Relaxed point defects in CrTa4Si3 (I4/mcm)

Each is one defect in a periodic cell, named by the atoms that it adds and removes. Nearby atoms may have rearranged, and its site needn't be the most stable one. Unless it was free, the lattice is the bulk crystal's, which may come from another functional.

Cu in place of one Ta atom (Cr8CuSi24Ta31), relaxed in r2SCAN:
64
Lattice="0 0 -9.8398 -9.9102 0 0 0 9.9102 0" pbc="T T T"
Ta -2.144 0.8 -9.838
Si -6.524 1.532 -9.838
Cu -9.195 2.119 -9.838
Ta -4.136 2.793 -9.839
Si -1.496 3.386 -9.838
Ta -2.781 5.74 -9.838
Si -8.344 6.508 -9.838
Ta -5.754 7.107 -9.839
Ta -0.774 7.761 -9.838
Si -3.38 8.346 -9.838
Ta -7.727 9.074 -9.838
Si -9.892 0.019 -8.609
Si -4.958 4.947 -8.619
Cr -9.903 4.98 -8.604
Cr -4.934 9.904 -8.612
Ta -7.745 0.816 -7.423
Si -3.376 1.56 -7.362
Ta -0.764 2.18 -7.4
Ta -5.749 2.785 -7.408
Ta -2.774 4.155 -7.39
Ta -7.121 5.738 -7.399
Si -1.562 6.519 -7.379
Ta -4.161 7.115 -7.382
Ta -9.12 7.75 -7.372
Si -6.519 8.354 -7.37
Ta -2.156 9.11 -7.377
Si -8.341 3.407 -7.317
Si -4.953 4.954 -6.152
Si -9.907 0.011 -6.148
Cr -4.959 0.011 -6.149
Cr -0.003 4.972 -6.136
Ta -2.165 0.797 -4.918
Si -6.529 1.58 -4.918
Ta -9.127 2.188 -4.919
Ta -4.175 2.794 -4.919
Si -1.568 3.393 -4.918
Ta -7.127 4.181 -4.919
Ta -2.786 5.747 -4.919
Si -8.346 6.533 -4.919
Ta -5.753 7.125 -4.919
Ta -0.793 7.75 -4.918
Si -3.394 8.348 -4.918
Ta -7.744 9.136 -4.918
Si -9.907 0.011 -3.688
Cr -4.959 0.011 -3.688
Si -4.953 4.954 -3.685
Cr -0.003 4.973 -3.702
Si -3.376 1.56 -2.476
Si -8.341 3.408 -2.522
Si -1.563 6.52 -2.458
Ta -4.161 7.116 -2.455
Ta -9.12 7.751 -2.465
Si -6.519 8.355 -2.467
Ta -2.156 9.11 -2.46
Ta -7.746 0.817 -2.413
Ta -0.763 2.181 -2.437
Ta -5.748 2.786 -2.429
Ta -2.774 4.155 -2.447
Ta -7.121 5.739 -2.439
Si -9.892 0.02 -1.228
Si -4.958 4.947 -1.219
Cr -9.903 4.98 -1.234
Cr -4.934 9.905 -1.225
Ta -7.142 4.122 0

Cu in place of one Cr atom (Cr7CuSi24Ta32, net moment 2.6 μB), relaxed in r2SCAN:
64
Lattice="0 0 -9.8398 -9.9102 0 0 0 9.9102 0" pbc="T T T"
Si -6.51 1.555 -9.837
Si -1.545 3.41 -9.838
Si -8.365 6.5 -9.838
Si -3.4 8.355 -9.837
Cr -4.955 0 -8.61
Si 0 0 -8.61
Si -4.955 4.955 -8.61
Cu 0 4.955 -8.61
Ta -7.749 0.797 -7.38
Si -3.4 1.555 -7.382
Ta -0.806 2.15 -7.375
Ta -5.752 2.794 -7.38
Si -8.365 3.41 -7.381
Ta -2.805 4.149 -7.375
Ta -7.105 5.761 -7.375
Si -1.545 6.5 -7.381
Ta -4.158 7.117 -7.38
Ta -9.104 7.76 -7.375
Si -6.51 8.355 -7.382
Ta -2.162 9.113 -7.38
Cr -4.955 0 -6.148
Si 0 0 -6.149
Si -4.955 4.955 -6.149
Cr 0 4.955 -6.091
Ta -2.166 0.789 -4.923
Si -6.518 1.563 -4.915
Ta -9.116 2.16 -4.926
Ta -4.166 2.789 -4.923
Si -1.57 3.385 -4.907
Ta -7.115 4.161 -4.926
Ta -2.795 5.749 -4.926
Si -8.34 6.525 -4.907
Ta -5.744 7.121 -4.923
Ta -0.794 7.75 -4.926
Si -3.393 8.348 -4.915
Ta -7.744 9.121 -4.923
Cr -4.955 0 -3.69
Si 0 0 -3.69
Si -4.955 4.955 -3.69
Cr 0 4.955 -3.69
Ta -7.744 0.789 -2.457
Si -3.393 1.563 -2.465
Ta -0.794 2.16 -2.454
Ta -5.744 2.789 -2.457
Si -8.34 3.385 -2.473
Ta -2.795 4.161 -2.454
Ta -7.115 5.749 -2.454
Si -1.57 6.525 -2.473
Ta -4.166 7.121 -2.457
Ta -9.116 7.75 -2.454
Si -6.518 8.348 -2.465
Ta -2.166 9.121 -2.457
Cr 0 4.955 -1.288
Cr -4.955 0 -1.231
Si 0 0 -1.231
Si -4.955 4.955 -1.231
Ta -2.162 0.797 0
Ta -9.104 2.15 -0.005
Ta -4.158 2.794 0
Ta -7.105 4.149 -0.005
Ta -2.805 5.761 -0.005
Ta -5.752 7.117 0
Ta -0.806 7.76 -0.005
Ta -7.749 9.113 0

Cu in place of one Si atom (Cr8CuSi23Ta32, net moment 0.1 μB), relaxed in r2SCAN:
64
Lattice="0 0 -9.8398 -9.9102 0 0 0 9.9102 0" pbc="T T T"
Si -6.522 1.558 -9.83
Si -1.558 3.388 -9.83
Si -8.352 6.522 -9.83
Si -3.388 8.352 -9.83
Cr -4.955 0 -8.61
Cu 0 0 -8.61
Si -4.955 4.955 -8.61
Cr 0 4.955 -8.61
Ta -7.72 0.796 -7.378
Si -3.388 1.558 -7.39
Ta -0.796 2.19 -7.378
Ta -5.74 2.794 -7.376
Si -8.352 3.388 -7.39
Ta -2.794 4.17 -7.376
Ta -7.116 5.74 -7.376
Si -1.558 6.522 -7.39
Ta -4.17 7.116 -7.376
Ta -9.115 7.72 -7.378
Si -6.522 8.352 -7.39
Ta -2.19 9.115 -7.378
Cr -4.955 0 -6.155
Si 0 0 -6.207
Cr 0 4.955 -6.155
Si -4.955 4.955 -6.144
Ta -2.157 0.79 -4.921
Si -6.513 1.556 -4.922
Ta -9.12 2.157 -4.921
Ta -4.159 2.791 -4.918
Si -1.556 3.397 -4.922
Ta -7.119 4.159 -4.918
Ta -2.791 5.751 -4.918
Si -8.354 6.513 -4.922
Ta -5.751 7.119 -4.918
Ta -0.79 7.753 -4.921
Si -3.397 8.354 -4.922
Ta -7.753 9.12 -4.921
Cr -4.955 0 -3.69
Si 0 0 -3.69
Si -4.955 4.955 -3.69
Cr 0 4.955 -3.69
Ta -7.753 0.79 -2.459
Si -3.397 1.556 -2.458
Ta -0.79 2.157 -2.459
Ta -5.751 2.791 -2.462
Si -8.354 3.397 -2.458
Ta -2.791 4.159 -2.462
Ta -7.119 5.751 -2.462
Si -1.556 6.513 -2.458
Ta -4.159 7.119 -2.462
Ta -9.12 7.753 -2.459
Si -6.513 8.354 -2.458
Ta -2.157 9.12 -2.459
Cr -4.955 0 -1.225
Si 0 0 -1.173
Si -4.955 4.955 -1.236
Cr 0 4.955 -1.225
Ta -2.19 0.796 -0.002
Ta -9.115 2.19 -0.002
Ta -4.17 2.794 -0.004
Ta -7.116 4.17 -0.004
Ta -2.794 5.74 -0.004
Ta -5.74 7.116 -0.004
Ta -0.796 7.72 -0.002
Ta -7.72 9.115 -0.002
